Relaxed structures: Pm-3n Cr3Si(100) on Aea2 Si2CN4(100)

5 cells of Cr3Si(100) on 3 of Si2CN4(100), with [012] along [01-3]; the film is strained by +2.7% and −1.3% in the plane and −0.1% along its normal. The learned potential PET-MAD placed the film on the substrate, for up to three pairs of terminations. DFT then relaxed up to 6 Å on each side of the interface, with the rest of the substrate held and the rest of the film rigid, and the same atoms of each slab alone.

The interface (21 C, 90 Cr, 84 N and 72 Si atoms), relaxed in r2SCAN+rVV10:
267
Lattice="7.2527 6.9684 0 -7.2527 6.9684 0 0 0 44.8" pbc="T T F"
N -0.733 2.68 6.988
N -3.151 9.649 6.988
N 1.685 9.649 6.988
C -5.122 6.603 7.444
C -0.287 6.603 7.444
C 4.548 6.603 7.444
N -5.366 7.804 7.414
N -0.531 7.804 7.414
N 4.304 7.804 7.414
Si -2.223 2.332 7.482
N -4.987 5.424 7.475
N -0.152 5.425 7.475
N 4.683 5.424 7.475
Si -4.64 9.3 7.482
Si 0.195 9.3 7.482
Si -0.022 3.79 8.005
Si -2.439 10.758 8.005
Si 2.396 10.758 8.005
N -3.172 3.497 8.281
N 1.663 3.497 8.281
N -0.755 10.465 8.281
N -0.738 3.741 9.62
N -3.155 10.709 9.62
N 1.68 10.709 9.62
Si -2.417 4.102 9.739
Si 2.419 4.102 9.739
Si 0.001 11.07 9.739
N -2.688 5.763 9.922
N 2.147 5.763 9.922
N -0.27 12.732 9.922
C -2.635 6.93 10.221
C 2.201 6.93 10.221
C 7.036 6.93 10.221
N -0.228 1.131 10.508
N -2.646 8.1 10.508
N 2.189 8.1 10.508
Si 0.004 2.788 10.847
Si -2.413 9.756 10.847
Si 2.422 9.756 10.847
N -3.163 3.189 11.007
N 1.672 3.189 11.007
N -0.746 10.158 11.007
N -0.737 3.167 12.358
N -3.154 10.136 12.358
N 1.681 10.136 12.358
Si -2.412 2.816 12.512
Si 2.423 2.816 12.512
Si 0.005 9.784 12.512
N -5.109 8.164 12.897
N -0.274 8.164 12.897
N 4.561 8.164 12.897
C -5.077 6.968 13.038
C -0.242 6.968 13.038
C 4.593 6.968 13.038
N -5.109 5.772 13.179
N -0.274 5.772 13.179
N 4.561 5.772 13.179
Si 0.005 4.153 13.564
Si -2.412 11.121 13.564
Si 2.423 11.121 13.564
N -3.154 3.801 13.718
N 1.681 3.801 13.718
N -0.737 10.769 13.718
N -0.737 3.801 15.081
N -3.154 10.769 15.081
N 1.681 10.769 15.081
Si -2.412 4.153 15.236
Si 2.423 4.153 15.236
Si 0.005 11.121 15.236
N -2.692 5.772 15.62
N 2.144 5.772 15.62
N -0.274 12.741 15.62
C -2.66 6.968 15.761
C 2.175 6.968 15.761
C 7.01 6.968 15.761
N -0.274 1.196 15.903
N -2.692 8.164 15.903
N 2.144 8.164 15.903
Si 0.005 2.816 16.287
Si -2.412 9.784 16.287
Si 2.423 9.784 16.287
N -3.154 3.167 16.442
N 1.681 3.167 16.442
N -0.737 10.136 16.442
N -0.737 3.167 17.805
N -3.154 10.136 17.805
N 1.681 10.136 17.805
Si -2.412 2.816 17.959
Si 2.423 2.816 17.959
Si 0.005 9.784 17.959
N -5.109 8.164 18.344
N -0.274 8.164 18.344
N 4.561 8.164 18.344
C -5.077 6.968 18.485
C -0.242 6.968 18.485
C 4.593 6.968 18.485
N -5.109 5.772 18.626
N -0.274 5.772 18.626
N 4.561 5.772 18.626
Si 0.005 4.153 19.011
Si -2.412 11.121 19.011
Si 2.423 11.121 19.011
N -3.154 3.801 19.165
N 1.681 3.801 19.165
N -0.737 10.769 19.165
N -0.741 3.811 20.52
N 1.674 10.748 20.516
N -3.139 10.781 20.544
Si -2.412 4.15 20.662
Si 2.435 4.179 20.685
Si 0.004 11.098 20.708
N -2.719 5.761 21.014
N 2.13 5.809 21.05
C -2.615 6.955 21.091
N -0.202 12.75 21.075
C 7.078 6.981 21.186
N -2.58 8.154 21.157
N -0.201 1.216 21.295
C 2.161 6.991 21.283
N 2.142 8.171 21.532
Si 0.01 2.845 21.718
Si -2.38 9.735 21.708
N -3.162 3.131 21.832
Si 2.396 9.833 21.77
N 1.669 3.2 21.887
N -0.693 10.066 21.935
N -0.806 3.294 23.212
N -3.189 9.957 23.225
Si -2.4 2.607 23.251
Si 2.388 2.608 23.33
N 4.88 5.569 23.311
N -4.998 7.846 23.326
N 1.689 10.363 23.268
C 5.018 6.753 23.421
N 5.231 7.94 23.547
Si 0.104 9.695 23.485
C -4.435 6.807 23.563
N -3.862 5.74 23.81
N 0.326 8.036 24.046
Si -2.415 11.123 24.309
Si -0.099 4.207 24.529
Si 2.712 11.161 24.507
N -0.759 5.896 24.645
N 3.96 9.908 24.638
N -0.82 10.585 24.636
N 1.525 3.378 24.664
C -0.468 7.244 24.864
Cr -1.558 2.221 25.627
Cr -2.54 6.292 25.559
Cr 1.579 7.889 25.569
Cr 0.175 11.883 25.741
Cr 3.063 3.643 25.802
Si 2.289 5.73 26.65
Si 6.643 7.054 26.58
Si -3.436 8.438 26.608
Cr 3.405 9.445 26.587
Cr -1.571 10.198 26.603
Cr 1.236 1.777 26.67
Cr 0.47 3.86 26.75
Cr -0.175 5.982 26.655
Cr -0.949 8.101 26.701
Si -2.066 4.271 26.775
Cr -4.651 4.673 26.795
Cr 4.769 5.35 26.753
Cr -5.323 6.752 26.841
Si 0.923 9.825 26.798
Cr 4.122 7.369 26.867
Cr -1.341 2.137 27.799
Cr 3.03 3.564 27.841
Cr -2.746 6.377 27.766
Cr 1.571 7.74 27.807
Cr 0.111 11.947 27.823
Si 0.851 2.843 28.93
Cr -3.139 3.921 28.949
Cr 1.227 5.311 28.927
Cr 3.39 6.009 28.945
Cr 5.583 6.708 28.938
Si -0.596 7.048 28.914
Cr -6.772 7.386 28.924
Cr -4.578 8.098 28.91
Cr -2.42 8.785 28.918
Si -2.047 11.222 28.918
Cr -0.942 4.611 28.951
Si -4.935 5.662 28.981
Si 3.737 8.471 28.959
Cr -0.248 9.498 28.959
Cr 1.95 10.194 28.962
Cr -1.32 2.181 30.068
Cr 3.026 3.565 30.095
Cr -2.757 6.354 30.065
Cr 1.566 7.745 30.071
Cr 0.127 11.924 30.09
Cr 1.218 1.82 31.172
Cr 0.485 3.919 31.173
Si -2.05 4.263 31.172
Cr -4.584 4.607 31.172
Cr 4.836 5.313 31.173
Si 2.302 5.657 31.172
Cr -0.233 6.001 31.172
Cr -5.318 6.706 31.173
Si 6.653 7.05 31.172
Cr 4.119 7.394 31.172
Cr -0.966 8.1 31.173
Si -3.5 8.444 31.172
Cr 3.386 9.494 31.173
Si 0.851 9.838 31.172
Cr -1.683 10.182 31.172
Cr -1.324 2.173 32.292
Cr 3.027 3.567 32.292
Cr -2.775 6.354 32.292
Cr 1.577 7.748 32.292
Cr 0.126 11.929 32.292
Si 0.851 2.871 33.386
Cr -3.147 3.918 33.389
Cr -0.952 4.61 33.389
Cr 1.205 5.311 33.389
Si -4.951 5.658 33.386
Cr 3.4 6.004 33.389
Cr 5.556 6.705 33.389
Si -0.599 7.052 33.386
Cr -6.754 7.398 33.389
Cr -4.597 8.099 33.389
Si 3.752 8.446 33.386
Cr -2.403 8.791 33.389
Cr -0.246 9.492 33.389
Cr 1.949 10.185 33.389
Si -2.05 11.233 33.386
Cr -1.324 2.173 34.53
Cr 3.028 3.566 34.53
Cr -2.774 6.354 34.53
Cr 1.577 7.747 34.53
Cr 0.127 11.929 34.53
Cr 1.207 1.847 35.602
Cr 0.497 3.894 35.602
Si -2.049 4.265 35.567
Cr -4.595 4.635 35.602
Cr 4.848 5.288 35.602
Si 2.303 5.659 35.567
Cr -0.244 6.028 35.602
Cr -5.305 6.681 35.602
Si 6.655 7.052 35.567
Cr 4.108 7.422 35.602
Cr -0.954 8.075 35.602
Si -3.499 8.446 35.567
Cr 3.398 9.469 35.602
Si 0.852 9.84 35.567
Cr -1.694 10.21 35.602
Cr -1.325 2.176 36.886
Cr 3.026 3.57 36.886
Cr -2.776 6.357 36.886
Cr 1.576 7.751 36.886
Cr 0.125 11.932 36.886
Cr -3.215 3.902 37.643
Cr -0.884 4.624 37.645
Cr 1.137 5.295 37.643
Cr 3.468 6.018 37.645
Cr 5.489 6.689 37.643
Cr -6.686 7.411 37.645
Cr -4.665 8.083 37.643
Cr -2.334 8.805 37.645
Cr -0.313 9.476 37.643
Cr 2.017 10.199 37.645
Si 0.853 2.871 37.876
Si -4.949 5.659 37.876
Si -0.598 7.052 37.876
Si 3.754 8.446 37.876
Si -2.048 11.233 37.876

The strained slab of Pm-3n Cr3Si(100) alone (90 Cr and 30 Si atoms), relaxed in r2SCAN+rVV10:
120
Lattice="7.2527 6.9684 0 -7.2527 6.9684 0 0 0 25.6" pbc="T T F"
Cr -1.241 2.184 6.742
Cr 3.07 3.56 6.738
Cr -2.721 6.352 6.741
Cr 1.677 7.764 6.739
Cr 0.262 11.96 6.739
Si -1.967 4.274 7.602
Si 2.384 5.666 7.598
Si 6.733 7.06 7.601
Si -3.417 8.454 7.6
Si 0.932 9.848 7.598
Cr 1.319 1.832 7.753
Cr 0.546 3.926 7.759
Cr -4.482 4.623 7.757
Cr 4.897 5.329 7.754
Cr -0.13 6.008 7.752
Cr -5.254 6.712 7.755
Cr 4.222 7.405 7.76
Cr -0.906 8.114 7.76
Cr 3.45 9.504 7.751
Cr -1.579 10.184 7.758
Cr -1.243 2.183 8.784
Cr 3.111 3.577 8.779
Cr -2.691 6.365 8.782
Cr 1.658 7.757 8.779
Cr 0.206 11.938 8.78
Si 0.936 2.88 9.941
Cr -3.043 3.931 9.902
Cr -0.891 4.616 9.902
Cr 1.308 5.325 9.901
Si -4.87 5.667 9.942
Cr 3.461 6.009 9.901
Cr 5.659 6.718 9.902
Si -0.516 7.061 9.937
Cr -6.694 7.404 9.902
Cr -4.494 8.112 9.902
Si 3.832 8.454 9.939
Cr -2.341 8.797 9.902
Cr -0.143 9.506 9.901
Cr 2.009 10.191 9.901
Si -1.968 11.242 9.935
Cr -1.243 2.183 11.072
Cr 3.112 3.578 11.072
Cr -2.69 6.365 11.072
Cr 1.658 7.757 11.072
Cr 0.205 11.937 11.072
Cr 1.3 1.83 12.151
Cr 0.567 3.929 12.152
Si -1.968 4.273 12.151
Cr -4.502 4.617 12.151
Cr 4.919 5.323 12.152
Si 2.384 5.667 12.151
Cr -0.15 6.011 12.151
Cr -5.235 6.716 12.152
Si 6.736 7.061 12.151
Cr 4.201 7.405 12.151
Cr -0.884 8.11 12.152
Si -3.418 8.454 12.151
Cr 3.468 9.504 12.152
Si 0.933 9.848 12.151
Cr -1.601 10.192 12.151
Cr -1.242 2.183 13.271
Cr 3.11 3.577 13.271
Cr -2.692 6.365 13.271
Cr 1.659 7.758 13.271
Cr 0.209 11.939 13.271
Si 0.934 2.881 14.365
Cr -3.064 3.928 14.368
Cr -0.87 4.62 14.367
Cr 1.287 5.322 14.368
Si -4.869 5.668 14.365
Cr 3.482 6.014 14.367
Cr 5.639 6.715 14.368
Si -0.517 7.062 14.365
Cr -6.672 7.408 14.367
Cr -4.515 8.109 14.368
Si 3.835 8.456 14.365
Cr -2.32 8.802 14.367
Cr -0.163 9.503 14.368
Cr 2.031 10.195 14.367
Si -1.967 11.243 14.365
Cr -1.242 2.183 15.509
Cr 3.11 3.577 15.509
Cr -2.692 6.364 15.509
Cr 1.66 7.758 15.509
Cr 0.209 11.939 15.509
Si -1.966 4.275 16.546
Si 2.385 5.669 16.546
Si 6.737 7.063 16.546
Si -3.417 8.456 16.546
Si 0.935 9.85 16.546
Cr 1.289 1.858 16.581
Cr 0.579 3.904 16.581
Cr -4.513 4.645 16.581
Cr 4.931 5.298 16.581
Cr -0.161 6.039 16.581
Cr -5.223 6.692 16.581
Cr 4.191 7.433 16.581
Cr -0.871 8.085 16.581
Cr 3.48 9.479 16.581
Cr -1.612 10.22 16.581
Cr -1.243 2.186 17.865
Cr 3.109 3.58 17.865
Cr -2.694 6.367 17.865
Cr 1.658 7.761 17.865
Cr 0.207 11.942 17.865
Cr -3.132 3.912 18.622
Cr -0.801 4.634 18.624
Cr 1.219 5.306 18.622
Cr 3.55 6.028 18.624
Cr 5.571 6.699 18.622
Cr -6.604 7.422 18.624
Cr -4.583 8.093 18.622
Cr -2.252 8.815 18.624
Cr -0.231 9.487 18.622
Cr 2.1 10.209 18.624
Si 0.935 2.881 18.855
Si -4.867 5.669 18.855
Si -0.515 7.062 18.855
Si 3.836 8.456 18.855
Si -1.966 11.243 18.855

The interface (21 C, 90 Cr, 84 N and 72 Si atoms), relaxed in r2SCAN+rVV10:
267
Lattice="7.2527 6.9684 0 -7.2527 6.9684 0 0 0 44.8" pbc="T T F"
N -0.733 2.68 6.775
N -3.151 9.649 6.775
N 1.685 9.649 6.775
C -5.122 6.603 7.231
C -0.287 6.603 7.231
C 4.548 6.603 7.231
N -5.366 7.804 7.201
N -0.531 7.804 7.201
N 4.304 7.804 7.201
Si -2.223 2.332 7.269
N -4.987 5.424 7.262
N -0.152 5.425 7.262
N 4.683 5.424 7.262
Si -4.64 9.3 7.269
Si 0.195 9.3 7.269
Si -0.022 3.79 7.791
Si -2.439 10.758 7.791
Si 2.396 10.758 7.791
N -3.172 3.497 8.068
N 1.663 3.497 8.068
N -0.755 10.465 8.068
N -0.738 3.741 9.407
N -3.155 10.709 9.407
N 1.68 10.709 9.407
Si -2.417 4.102 9.526
Si 2.419 4.102 9.526
Si 0.001 11.07 9.526
N -2.688 5.763 9.709
N 2.147 5.763 9.709
N -0.27 12.732 9.709
C -2.635 6.93 10.008
C 2.201 6.93 10.008
C 7.036 6.93 10.008
N -0.228 1.131 10.295
N -2.646 8.1 10.295
N 2.189 8.1 10.295
Si 0.004 2.788 10.634
Si -2.413 9.756 10.634
Si 2.422 9.756 10.634
N -3.163 3.189 10.794
N 1.672 3.189 10.794
N -0.746 10.158 10.794
N -0.737 3.167 12.145
N -3.154 10.136 12.145
N 1.681 10.136 12.145
Si -2.412 2.816 12.299
Si 2.423 2.816 12.299
Si 0.005 9.784 12.299
N -5.109 8.164 12.684
N -0.274 8.164 12.684
N 4.561 8.164 12.684
C -5.077 6.968 12.825
C -0.242 6.968 12.825
C 4.593 6.968 12.825
N -5.109 5.772 12.966
N -0.274 5.772 12.966
N 4.561 5.772 12.966
Si 0.005 4.153 13.351
Si -2.412 11.121 13.351
Si 2.423 11.121 13.351
N -3.154 3.801 13.505
N 1.681 3.801 13.505
N -0.737 10.769 13.505
N -0.737 3.801 14.868
N -3.154 10.769 14.868
N 1.681 10.769 14.868
Si -2.412 4.153 15.023
Si 2.423 4.153 15.023
Si 0.005 11.121 15.023
N -2.692 5.772 15.407
N 2.144 5.772 15.407
N -0.274 12.741 15.407
C -2.66 6.968 15.548
C 2.175 6.968 15.548
C 7.01 6.968 15.548
N -0.274 1.196 15.69
N -2.692 8.164 15.69
N 2.144 8.164 15.69
Si 0.005 2.816 16.074
Si -2.412 9.784 16.074
Si 2.423 9.784 16.074
N -3.154 3.167 16.229
N 1.681 3.167 16.229
N -0.737 10.136 16.229
N -0.737 3.167 17.592
N -3.154 10.136 17.592
N 1.681 10.136 17.592
Si -2.412 2.816 17.746
Si 2.423 2.816 17.746
Si 0.005 9.784 17.746
N -5.109 8.164 18.131
N -0.274 8.164 18.131
N 4.561 8.164 18.131
C -5.077 6.968 18.272
C -0.242 6.968 18.272
C 4.593 6.968 18.272
N -5.109 5.772 18.413
N -0.274 5.772 18.413
N 4.561 5.772 18.413
Si 0.005 4.153 18.797
Si -2.412 11.121 18.797
Si 2.423 11.121 18.797
N -3.154 3.801 18.952
N 1.681 3.801 18.952
N -0.737 10.769 18.952
N -0.713 3.796 20.32
N -3.164 10.72 20.315
N 1.653 10.767 20.276
Si 2.418 4.112 20.503
Si -2.385 4.191 20.455
Si -0.021 11.091 20.483
N -2.697 5.843 20.717
N -0.091 1.151 20.839
N 2.167 5.741 20.913
C 2.272 6.942 20.902
C 7.066 6.92 20.884
N 2.333 8.146 20.883
N -0.342 12.696 20.921
C -2.716 6.99 21.082
Si 0.049 2.718 21.45
Si 2.457 9.755 21.391
N -2.79 8.14 21.458
N -3.139 3.166 21.617
Si -2.47 9.811 21.609
N -0.78 10.113 21.689
N 1.713 3.108 21.759
N -0.569 5.573 22.913
C -0.172 6.72 22.945
N 0.245 7.839 22.898
N 1.683 10.15 22.877
N -0.758 2.879 22.959
Si -2.436 2.572 23.073
N 4.668 7.796 23.132
Si 0.102 9.515 23.051
N -3.178 10.38 23.113
Si 2.394 3.007 23.395
N -4.611 5.854 23.377
C 5.054 6.819 23.705
C -4.712 6.983 23.837
Si -0.232 4.231 23.91
Si 2.523 11.17 23.995
N -4.806 8.204 24.164
N 5.48 5.79 24.295
N -3.209 3.42 24.357
N 1.451 4.073 24.386
Si -2.108 10.947 24.4
N -0.7 9.911 24.508
Si -0.426 1.988 26.039
Cr -2.101 3.812 26.01
Cr 2.225 5.157 26.029
Si -1.746 6.249 26.001
Si 2.533 7.604 25.954
Cr -3.566 7.978 26.043
Cr 4.245 5.791 26.105
Cr 6.649 6.543 26.076
Cr -5.888 7.318 26.08
Cr -1.553 8.676 26.081
Cr 0.734 9.384 26.061
Cr 2.828 10.02 26.08
Si 1.168 11.848 26.051
Cr -0.022 4.384 26.177
Si -3.338 10.36 26.245
Cr -3.925 5.581 27.001
Cr 0.39 6.947 26.954
Cr 4.692 8.295 26.989
Cr 1.759 2.722 27.066
Cr -1.031 11.102 27.065
Cr -0.712 3.105 28.248
Si -3.239 3.444 28.172
Si 1.138 4.861 28.236
Cr -1.42 5.165 28.24
Si 5.454 6.231 28.191
Cr 2.927 6.581 28.234
Si -4.694 7.619 28.204
Cr 2.197 8.681 28.229
Si -0.342 8.994 28.205
Cr 1.469 10.74 28.232
Cr 0.012 0.98 28.257
Cr 3.639 4.513 28.293
Cr -2.152 7.262 28.254
Cr -2.862 9.316 28.296
Cr 0.736 12.863 28.256
Cr -3.959 5.526 29.242
Cr 4.719 8.317 29.24
Cr 1.813 2.733 29.267
Cr 0.384 6.926 29.253
Cr -1.062 11.099 29.259
Cr -2.171 3.778 30.438
Cr 0.022 4.486 30.446
Cr 4.379 5.884 30.445
Cr 6.535 6.562 30.443
Cr -5.774 7.276 30.45
Si 2.553 7.618 30.447
Cr 0.732 9.357 30.444
Cr 2.926 10.065 30.431
Si 1.112 11.799 30.447
Si -0.355 2.039 30.455
Cr 2.186 5.173 30.463
Si -1.793 6.224 30.454
Cr -3.622 7.955 30.456
Cr -1.423 8.67 30.45
Si -3.248 10.403 30.463
Cr 1.832 2.74 31.556
Cr -3.97 5.527 31.556
Cr 0.381 6.921 31.556
Cr 4.733 8.315 31.556
Cr -1.069 11.102 31.556
Cr 0.022 0.995 32.676
Cr -0.711 3.094 32.677
Si -3.246 3.438 32.676
Cr 3.64 4.487 32.677
Si 1.106 4.832 32.676
Cr -1.429 5.175 32.676
Si 5.457 6.225 32.676
Cr 2.923 6.569 32.676
Cr -2.162 7.275 32.677
Si -4.696 7.619 32.676
Cr 2.19 8.668 32.677
Si -0.345 9.012 32.676
Cr -2.879 9.357 32.676
Cr 1.473 10.75 32.676
Cr 0.739 12.849 32.677
Cr 1.83 2.739 33.744
Cr -3.972 5.527 33.744
Cr 0.379 6.921 33.744
Cr 4.731 8.314 33.744
Cr -1.071 11.102 33.744
Si -0.346 2.048 34.862
Cr -2.165 3.783 34.903
Cr 0.022 4.49 34.895
Cr 2.187 5.177 34.903
Cr 4.373 5.884 34.895
Si -1.797 6.229 34.862
Cr 6.538 6.57 34.903
Cr -5.78 7.277 34.895
Si 2.555 7.623 34.862
Cr -3.615 7.964 34.903
Cr -1.429 8.671 34.895
Cr 0.736 9.358 34.903
Cr 2.923 10.065 34.895
Si -3.247 10.41 34.862
Si 1.104 11.804 34.862
Cr 1.828 2.741 36.071
Cr -3.974 5.529 36.071
Cr 0.377 6.922 36.071
Cr 4.729 8.316 36.071
Cr -1.073 11.103 36.071
Cr -0.016 1.076 37.08
Cr -0.704 2.993 37.095
Cr 3.648 4.386 37.095
Cr -1.466 5.257 37.08
Cr 2.885 6.651 37.08
Cr -2.154 7.174 37.095
Cr 2.197 8.567 37.095
Cr -2.917 9.438 37.08
Cr 1.435 10.832 37.08
Cr 0.747 12.748 37.095
Si -3.264 3.437 37.16
Si 1.087 4.831 37.16
Si 5.439 6.225 37.16
Si -4.715 7.618 37.16
Si -0.363 9.012 37.16
Cr 1.956 2.794 38.082
Cr -3.846 5.581 38.082
Cr 0.505 6.975 38.082
Cr 4.857 8.369 38.082
Cr -0.945 11.156 38.082

The strained slab of Pm-3n Cr3Si(100) alone (90 Cr and 30 Si atoms), relaxed in r2SCAN+rVV10:
120
Lattice="7.2527 6.9684 0 -7.2527 6.9684 0 0 0 25.6" pbc="T T F"
Si -0.335 2.035 6.689
Si -1.785 6.216 6.689
Si 2.566 7.61 6.689
Si -3.236 10.397 6.689
Si 1.116 11.791 6.689
Cr -2.119 3.781 6.95
Cr 0.002 4.471 6.949
Cr 2.232 5.175 6.95
Cr 4.354 5.864 6.949
Cr 6.584 6.569 6.95
Cr -5.8 7.258 6.949
Cr -3.57 7.962 6.95
Cr -1.449 8.652 6.949
Cr 0.782 9.356 6.95
Cr 2.903 10.045 6.949
Cr 1.841 2.732 7.746
Cr -3.961 5.52 7.746
Cr 0.391 6.914 7.746
Cr 4.742 8.307 7.746
Cr -1.06 11.095 7.746
Cr 0.021 1.004 8.998
Cr -0.689 3.067 8.998
Si -3.236 3.429 9.038
Cr 3.663 4.46 8.998
Si 1.116 4.823 9.038
Cr -1.43 5.185 8.998
Si 5.468 6.216 9.038
Cr 2.922 6.579 8.998
Cr -2.14 7.248 8.998
Si -4.686 7.61 9.038
Cr 2.212 8.641 8.998
Si -0.334 9.004 9.038
Cr -2.88 9.366 8.998
Cr 1.471 10.76 8.998
Cr 0.761 12.822 8.998
Cr 1.841 2.732 10.046
Cr -3.961 5.519 10.046
Cr 0.391 6.913 10.046
Cr 4.742 8.307 10.046
Cr -1.06 11.094 10.046
Si -0.335 2.035 11.212
Cr -2.148 3.772 11.235
Cr 0.028 4.479 11.236
Cr 2.203 5.166 11.235
Cr 4.379 5.872 11.236
Si -1.785 6.216 11.212
Cr 6.555 6.56 11.235
Cr -5.775 7.266 11.236
Si 2.566 7.61 11.212
Cr -3.599 7.953 11.235
Cr -1.423 8.66 11.236
Cr 0.753 9.347 11.235
Cr 2.929 10.053 11.236
Si -3.236 10.397 11.212
Si 1.116 11.791 11.212
Cr 1.843 2.732 12.334
Cr -3.959 5.519 12.334
Cr 0.392 6.913 12.334
Cr 4.744 8.306 12.334
Cr -1.058 11.094 12.334
Cr 0.033 0.986 13.454
Cr -0.7 3.086 13.455
Si -3.235 3.43 13.454
Cr 3.652 4.479 13.455
Si 1.117 4.823 13.454
Cr -1.417 5.167 13.454
Si 5.469 6.217 13.454
Cr 2.934 6.561 13.454
Cr -2.151 7.267 13.455
Si -4.685 7.611 13.454
Cr 2.201 8.66 13.455
Si -0.334 9.004 13.454
Cr -2.868 9.348 13.454
Cr 1.484 10.742 13.454
Cr 0.75 12.841 13.455
Cr 1.841 2.731 14.522
Cr -3.961 5.519 14.522
Cr 0.39 6.912 14.522
Cr 4.742 8.306 14.522
Cr -1.06 11.094 14.522
Si -0.335 2.04 15.64
Si -1.785 6.221 15.64
Si 2.566 7.614 15.64
Si -3.236 10.402 15.64
Si 1.116 11.796 15.64
Cr -2.154 3.775 15.681
Cr 0.033 4.482 15.672
Cr 2.198 5.169 15.681
Cr 4.385 5.876 15.672
Cr 6.55 6.562 15.681
Cr -5.769 7.269 15.672
Cr -3.604 7.956 15.681
Cr -1.417 8.663 15.672
Cr 0.747 9.35 15.681
Cr 2.934 10.057 15.672
Cr 1.839 2.733 16.848
Cr -3.963 5.52 16.848
Cr 0.388 6.914 16.848
Cr 4.74 8.308 16.848
Cr -1.062 11.095 16.848
Cr -0.005 1.068 17.858
Cr -0.693 2.985 17.873
Si -3.253 3.429 17.937
Cr 3.659 4.378 17.873
Si 1.099 4.823 17.937
Cr -1.455 5.249 17.858
Si 5.45 6.217 17.937
Cr 2.896 6.643 17.858
Cr -2.143 7.166 17.873
Si -4.703 7.61 17.937
Cr 2.208 8.559 17.873
Si -0.352 9.004 17.937
Cr -2.906 9.43 17.858
Cr 1.446 10.824 17.858
Cr 0.758 12.74 17.873
Cr 1.967 2.786 18.86
Cr -3.835 5.573 18.86
Cr 0.517 6.967 18.86
Cr 4.868 8.361 18.86
Cr -0.934 11.148 18.86
